Relaxed surfaces of Ca3PbTe4 (Cmmm)

Miller indices refer to the conventional cell with roughly a = 9.1 Å, b = 12.8 Å, c = 4.5 Å. A slab's termination, or an adsorbate's site, needn't be the most stable one. Unless it was free, the lattice is the bulk crystal's, which may come from another functional.

A (201) slab (12 Ca, 4 Pb and 16 Te atoms), relaxed in r2SCAN+rVV10:
32
Lattice="9.0466 0 0 -0.0035 9.0466 0 0 0 24.681" pbc="T T F"
Te 6.728 6.73 7.405
Te 2.276 2.277 7.477
Te 6.739 2.282 7.519
Te 2.28 6.739 7.519
Pb 0.005 0.005 7.676
Ca 4.5 4.502 7.692
Ca 9.039 4.505 7.693
Ca 4.501 9.041 7.693
Ca 2.258 2.259 10.648
Pb 6.734 6.737 10.581
Te 0.019 0.019 10.75
Ca 6.765 2.262 10.69
Ca 2.259 6.766 10.69
Te 4.49 0.015 10.793
Te 0.013 4.49 10.793
Te 4.484 4.486 10.779
Te 2.235 2.236 13.931
Te 6.811 2.24 13.888
Te 2.238 6.811 13.888
Te 6.813 6.815 13.902
Ca 9.038 4.536 13.991
Ca 4.532 9.039 13.991
Ca 9.039 9.042 14.033
Pb 4.563 4.565 14.1
Pb 2.249 2.25 17.005
Ca 6.796 2.261 16.988
Ca 2.258 6.797 16.988
Ca 6.797 6.8 16.989
Te 9.017 4.562 17.162
Te 4.559 9.019 17.162
Te 9.021 9.024 17.204
Te 4.569 4.571 17.276

A (010) slab (6 Ca, 2 Pb and 8 Te atoms), relaxed in r2SCAN+rVV10 with the first 8 atoms held:
16
Lattice="4.5156 0 0 0 9.0586 0 0 0 24.6486" pbc="T T F"
Te 0 0 10.678
Ca 2.258 2.265 10.709
Te 0 4.529 10.74
Ca 2.258 6.794 10.709
Pb 0 0 13.908
Te 2.258 2.312 13.908
Ca 0 4.529 13.908
Te 2.258 6.746 13.908
Te 2.258 2.203 7.535
Te 2.258 6.855 7.535
Ca 0 0 7.616
Pb 0 4.529 7.641
Ca 2.258 2.273 16.987
Ca 2.258 6.786 16.987
Te 0 4.529 17.141
Te 0 0 17.197
